Relaxed structures: Fm-3m PtSn2(110) on Pnma LaScO3(001)

3 cells of PtSn2(110) on 2 of LaScO3(001), with [1-1-2] along [010]; the film is strained by +3.5% and +2.2% in the plane and −3.0% along its normal. The learned potential PET-MAD placed the film on the substrate, for up to three pairs of terminations. DFT then relaxed up to 6 Å on each side of the interface, with the rest of the substrate held and the rest of the film rigid, and the same atoms of each slab alone.

The interface (28 La, 84 O, 18 Pt, 28 Sc and 36 Sn atoms), relaxed in r2SCAN+rVV10:
194
Lattice="0 8.0829 0 -11.5723 0 0 0 0 46.08" pbc="T T F"
O -9.545 0.126 7.108
O -3.759 0.126 7.108
O -9.547 3.919 7.104
O -3.761 3.919 7.104
O -11.462 6.065 7.548
O -5.676 6.065 7.548
La -8.811 6.067 7.847
La -3.025 6.067 7.847
La -8.523 2.028 7.92
La -2.736 2.028 7.92
Sc -11.372 4.091 8.004
Sc -5.586 4.091 8.004
Sc -11.371 8.038 8.006
Sc -5.585 8.038 8.006
O -6.038 2.023 8.146
O -0.251 2.023 8.146
O -7.451 4.442 9.113
O -1.665 4.442 9.113
O -7.448 7.679 9.116
O -1.662 7.679 9.116
O -10.45 4.363 9.739
O -4.664 4.363 9.739
O -10.447 7.756 9.736
O -4.661 7.756 9.736
O -8.9 2.022 10.217
O -3.114 2.022 10.217
La -6.064 6.062 10.69
La -0.278 6.062 10.69
La -11.32 2.023 10.84
La -5.534 2.023 10.84
Sc -8.655 4.045 10.776
Sc -2.869 4.045 10.776
Sc -8.655 8.081 10.776
Sc -2.868 8.081 10.776
O -8.474 6.063 11.335
O -2.688 6.063 11.335
O -6.979 0.462 11.95
O -1.192 0.462 11.95
O -6.979 3.58 11.95
O -1.193 3.58 11.95
O -9.86 0.427 12.45
O -4.073 0.427 12.45
O -9.86 3.614 12.45
O -4.073 3.614 12.45
O -11.384 6.062 13.043
O -5.598 6.062 13.043
La -8.425 2.021 13.545
La -2.639 2.021 13.545
Sc -5.786 0 13.607
Sc 0 0 13.607
Sc -5.786 4.041 13.607
Sc 0 4.041 13.607
La -8.933 6.062 13.669
La -3.147 6.062 13.669
O -5.974 2.021 14.171
O -0.188 2.021 14.171
O -7.499 4.469 14.764
O -1.713 4.469 14.764
O -7.499 7.655 14.764
O -1.713 7.655 14.764
O -10.392 4.469 15.287
O -4.606 4.469 15.287
O -10.392 7.655 15.287
O -4.606 7.655 15.287
O -8.867 2.021 15.879
O -3.081 2.021 15.879
Sc -8.679 0 16.443
Sc -2.893 0 16.443
Sc -8.679 4.041 16.443
Sc -2.893 4.041 16.443
La -6.04 6.062 16.381
La -0.254 6.062 16.381
La -11.319 2.021 16.505
La -5.532 2.021 16.505
O -8.491 6.062 17.007
O -2.705 6.062 17.007
O -6.966 0.427 17.6
O -1.18 0.427 17.6
O -6.966 3.614 17.6
O -1.18 3.614 17.6
O -9.86 0.427 18.123
O -4.073 0.427 18.123
O -9.86 3.614 18.123
O -4.073 3.614 18.123
O -11.384 6.062 18.715
O -5.598 6.062 18.715
La -8.425 2.021 19.217
La -2.639 2.021 19.217
Sc -5.786 0 19.279
Sc 0 0 19.279
Sc -5.786 4.041 19.279
Sc 0 4.041 19.279
La -8.933 6.062 19.342
La -3.147 6.062 19.342
O -5.974 2.021 19.844
O -0.188 2.021 19.844
O -7.499 4.469 20.436
O -1.713 4.469 20.436
O -7.499 7.655 20.436
O -1.713 7.655 20.436
O -10.348 4.468 20.934
O -4.614 4.411 20.951
O -10.364 7.672 20.957
O -4.619 7.695 20.961
O -8.873 2.013 21.585
O -3.025 2.012 21.588
La -6.006 6.04 22.031
La -0.268 6.056 22.03
Sc -8.687 0.015 22.121
Sc -2.891 0.008 22.125
Sc -8.676 4.017 22.113
Sc -2.874 4.018 22.099
La -11.342 2.001 22.238
La -5.493 2.036 22.156
O -2.83 6.05 22.547
O -8.445 6.063 22.645
O -1.084 0.159 23.137
O -1.043 3.84 23.059
O -6.878 3.654 23.208
O -6.955 0.442 23.293
O -4.11 0.427 23.838
O -9.809 3.626 23.841
O -4.083 3.649 23.823
O -9.813 0.369 23.906
O -11.314 6.056 24.447
O -5.611 6.092 24.489
Sc -5.881 0.03 24.875
Sc -0.123 4.045 24.878
Sc -5.879 4.068 24.928
La -3.07 5.986 24.851
La -8.89 6.058 24.915
Sc -0.115 8.058 24.921
O -0.315 1.998 25.027
La -8.544 2.055 25.087
La -2.786 2.087 25.181
O -5.859 2.023 25.625
O -1.896 4.265 25.698
O -7.691 4.226 25.753
O -1.987 7.806 25.839
O -7.613 7.881 26.017
Sn -0.214 2.086 27.842
Sn -10.069 4.747 27.815
Sn -4.138 4.705 27.798
Sn -5.84 2.167 27.871
Pt -7.142 4.664 27.957
Sn -8.102 7.309 27.995
Pt -10.802 7.551 28.028
Sn -1.984 7.687 27.968
Pt -3.143 2.056 28.261
Sn -6.013 5.997 30.019
Pt -7 0.636 30.056
Sn -8.057 3.378 30.104
Pt -3.165 6.088 30.086
Sn -0.241 6.083 30.103
Sn -4.216 0.582 30.209
Sn -9.856 0.837 30.158
Pt -10.886 3.448 30.181
Sn -2.105 3.534 30.18
Sn -0.267 2.047 32.313
Sn -6.001 2.101 32.312
Pt -3.134 2.075 32.313
Sn -4.124 4.741 32.313
Sn -9.858 4.795 32.312
Pt -6.991 4.769 32.313
Sn -7.981 7.435 32.313
Pt -10.849 7.463 32.313
Sn -2.143 7.49 32.312
Pt -6.991 0.728 34.526
Sn -4.124 0.7 34.526
Sn -9.858 0.754 34.525
Pt -10.849 3.422 34.526
Sn -7.981 3.394 34.526
Sn -2.143 3.448 34.525
Sn -6.001 6.143 34.525
Pt -3.134 6.116 34.526
Sn -0.267 6.088 34.526
Sn -0.282 2.028 36.743
Sn -5.982 2.126 36.741
Pt -3.132 2.077 36.694
Sn -4.14 4.722 36.743
Sn -9.84 4.82 36.741
Pt -6.99 4.771 36.694
Sn -7.997 7.417 36.743
Pt -10.847 7.465 36.694
Sn -2.125 7.515 36.741
Pt -6.983 0.728 38.756
Pt -10.84 3.422 38.756
Pt -3.125 6.117 38.756
Sn -4.121 0.702 39.032
Sn -9.848 0.759 39.031
Sn -7.979 3.397 39.032
Sn -2.133 3.453 39.031
Sn -5.99 6.148 39.031
Sn -0.264 6.091 39.032

The strained slab of Fm-3m PtSn2(110) alone (18 Pt and 36 Sn atoms), relaxed in r2SCAN+rVV10:
54
Lattice="0 8.0829 0 -11.5723 0 0 0 0 25.6" pbc="T T F"
Sn -5.912 2.041 7.145
Sn -0.178 2.056 7.145
Sn -9.769 4.736 7.145
Sn -4.035 4.751 7.144
Sn -7.893 7.445 7.144
Sn -2.054 7.43 7.145
Pt -3.044 2.049 7.516
Pt -6.901 4.743 7.516
Pt -10.758 7.438 7.516
Sn -4.063 0.65 9.476
Sn -9.741 0.755 9.476
Sn -7.921 3.345 9.476
Sn -2.026 3.449 9.476
Sn -0.206 6.039 9.476
Sn -5.884 6.144 9.476
Pt -6.903 0.702 9.551
Pt -10.76 3.396 9.551
Pt -3.046 6.09 9.551
Sn -0.178 2.022 11.691
Sn -5.913 2.076 11.69
Pt -3.046 2.05 11.691
Pt -6.903 4.745 11.691
Sn -4.036 4.716 11.691
Sn -9.77 4.771 11.69
Pt -10.761 7.439 11.691
Sn -7.893 7.411 11.691
Sn -2.055 7.465 11.69
Sn -9.77 0.729 13.903
Pt -6.903 0.703 13.904
Sn -4.036 0.675 13.904
Pt -10.761 3.397 13.904
Sn -7.893 3.369 13.904
Sn -2.055 3.424 13.903
Sn -5.913 6.118 13.903
Pt -3.046 6.092 13.904
Sn -0.178 6.063 13.904
Sn -0.194 2.003 16.121
Sn -5.894 2.102 16.119
Pt -3.044 2.052 16.072
Pt -6.902 4.746 16.072
Sn -4.052 4.698 16.121
Sn -9.751 4.796 16.119
Pt -10.759 7.441 16.072
Sn -7.909 7.392 16.121
Sn -2.037 7.49 16.119
Pt -6.895 0.704 18.134
Pt -10.752 3.398 18.134
Pt -3.037 6.092 18.134
Sn -9.759 0.734 18.409
Sn -4.033 0.678 18.41
Sn -7.891 3.372 18.41
Sn -2.044 3.429 18.409
Sn -5.902 6.123 18.409
Sn -0.176 6.066 18.41

The interface (28 La, 84 O, 18 Pt, 28 Sc and 36 Sn atoms), relaxed in r2SCAN+rVV10:
194
Lattice="0 8.0829 0 -11.5723 0 0 0 0 46.08" pbc="T T F"
O -7.937 0.083 6.989
O -2.151 0.083 6.989
O -9.595 3.937 7.056
O -3.809 3.937 7.056
O -11.326 6.12 7.499
O -5.54 6.12 7.499
La -8.536 2.162 7.948
La -2.749 2.162 7.948
La -8.882 6.165 7.899
La -3.096 6.165 7.899
Sc -6.123 8.001 7.947
Sc -0.337 8.001 7.947
Sc -11.382 4.121 7.974
Sc -5.595 4.121 7.974
O -5.979 2.027 8.229
O -0.193 2.027 8.229
O -7.498 4.418 9.023
O -1.712 4.418 9.023
O -7.289 7.495 9.432
O -1.502 7.495 9.432
O -10.257 7.734 9.473
O -4.471 7.734 9.473
O -10.463 4.314 9.73
O -4.676 4.314 9.73
O -8.846 2.021 10.258
O -3.06 2.021 10.258
La -5.962 6.052 10.733
La -0.176 6.052 10.733
La -11.323 2.026 10.812
La -5.537 2.026 10.812
Sc -8.645 4.052 10.796
Sc -2.858 4.052 10.796
Sc -8.673 8.072 10.817
Sc -2.887 8.072 10.817
O -8.525 6.041 11.379
O -2.739 6.041 11.379
O -6.945 3.619 11.926
O -1.159 3.619 11.926
O -6.984 0.496 12.006
O -1.198 0.496 12.006
O -9.86 0.427 12.469
O -4.073 0.427 12.469
O -9.86 3.614 12.469
O -4.073 3.614 12.469
O -11.384 6.062 13.061
O -5.598 6.062 13.061
Sc -5.786 0 13.626
Sc 0 0 13.626
La -8.425 2.021 13.563
La -2.639 2.021 13.563
Sc -5.786 4.041 13.626
Sc 0 4.041 13.626
La -8.933 6.062 13.688
La -3.147 6.062 13.688
O -5.974 2.021 14.19
O -0.188 2.021 14.19
O -7.499 4.469 14.782
O -1.713 4.469 14.782
O -7.499 7.655 14.782
O -1.713 7.655 14.782
O -10.392 4.469 15.305
O -4.606 4.469 15.305
O -10.392 7.655 15.305
O -4.606 7.655 15.305
O -8.867 2.021 15.898
O -3.081 2.021 15.898
La -6.04 6.062 16.399
La -0.254 6.062 16.399
Sc -8.679 0 16.462
Sc -2.893 0 16.462
La -11.319 2.021 16.524
La -5.532 2.021 16.524
Sc -8.679 4.041 16.462
Sc -2.893 4.041 16.462
O -8.491 6.062 17.026
O -2.705 6.062 17.026
O -6.966 0.427 17.619
O -1.18 0.427 17.619
O -6.966 3.614 17.619
O -1.18 3.614 17.619
O -9.86 0.427 18.141
O -4.073 0.427 18.141
O -9.86 3.614 18.141
O -4.073 3.614 18.141
O -11.384 6.062 18.734
O -5.598 6.062 18.734
La -8.425 2.021 19.236
La -2.639 2.021 19.236
Sc -5.786 0 19.298
Sc 0 0 19.298
Sc -5.786 4.041 19.298
Sc 0 4.041 19.298
La -8.933 6.062 19.36
La -3.147 6.062 19.36
O -5.974 2.021 19.862
O -0.188 2.021 19.862
O -7.499 4.469 20.455
O -1.713 4.469 20.455
O -7.499 7.655 20.455
O -1.713 7.655 20.455
O -10.378 7.624 20.916
O -4.612 7.646 20.925
O -10.428 4.373 21.015
O -4.628 4.426 20.998
O -8.734 2.022 21.615
O -3.004 2.033 21.596
Sc -2.927 0.021 22.093
Sc -8.681 4.024 22.113
Sc -2.908 4.02 22.099
La -6.029 6.064 22.094
La -0.253 6.057 22.079
Sc -8.72 8.079 22.098
La -11.41 2.107 22.231
La -5.622 1.986 22.267
O -2.819 6.055 22.523
O -8.653 6.037 22.589
O -6.854 3.869 23.157
O -1.085 3.888 23.203
O -1.368 0.196 23.489
O -10.071 0.589 23.539
O -7.214 0.077 23.584
O -4.286 0.463 23.568
O -9.789 3.668 23.939
O -3.992 3.667 23.916
O -5.492 6.026 24.547
O -11.329 6.104 24.515
La -3.016 6.015 24.783
Sc -11.392 0.082 24.894
Sc -5.853 3.995 24.899
La -8.813 6.01 24.885
O -6.079 1.977 24.972
Sc -0.046 4.073 25.007
Sc -5.617 8.072 25.043
La -8.498 1.949 25.057
La -2.728 2.003 25.096
O -0.33 2.041 25.16
O -7.637 4.203 25.884
O -1.901 4.338 25.888
O -3.639 7.92 25.993
O -9.635 8.055 26.023
Sn -5.497 2.294 27.899
Sn -7.602 4.922 27.942
Sn -11.451 2.181 27.954
Sn -1.605 4.667 28.025
Pt -10.418 4.809 28.034
Sn -9.377 7.448 28.038
Pt -6.617 7.628 28.015
Sn -3.885 7.821 28.103
Pt -2.684 2.176 28.369
Pt -10.423 0.802 30.212
Sn -7.538 0.901 30.182
Sn -9.462 3.46 30.212
Pt -6.608 3.52 30.206
Sn -11.413 6.218 30.194
Sn -5.635 6.197 30.191
Pt -2.743 6.232 30.154
Sn -1.633 0.725 30.311
Sn -3.815 3.619 30.3
Sn -11.428 2.208 32.411
Sn -5.59 2.154 32.413
Pt -2.723 2.182 32.413
Sn -1.733 4.848 32.413
Pt -10.438 4.876 32.413
Sn -7.571 4.903 32.411
Sn -9.448 7.543 32.413
Pt -6.581 7.571 32.413
Sn -3.713 7.597 32.411
Pt -10.438 0.835 34.626
Sn -1.733 0.807 34.626
Sn -7.571 0.861 34.624
Sn -9.448 3.501 34.626
Pt -6.581 3.529 34.626
Sn -3.713 3.555 34.624
Sn -11.428 6.25 34.624
Sn -5.59 6.195 34.626
Pt -2.723 6.223 34.626
Sn -5.575 2.135 36.843
Sn -11.447 2.233 36.841
Pt -2.724 2.184 36.794
Sn -1.717 4.83 36.843
Pt -10.439 4.878 36.794
Sn -7.59 4.928 36.841
Sn -9.432 7.524 36.843
Pt -6.582 7.573 36.794
Sn -3.732 7.622 36.841
Pt -10.446 0.835 38.855
Pt -6.589 3.53 38.855
Pt -2.732 6.224 38.855
Sn -1.736 0.809 39.132
Sn -7.582 0.866 39.131
Sn -9.45 3.504 39.132
Sn -3.724 3.56 39.131
Sn -5.593 6.198 39.132
Sn -11.439 6.255 39.131
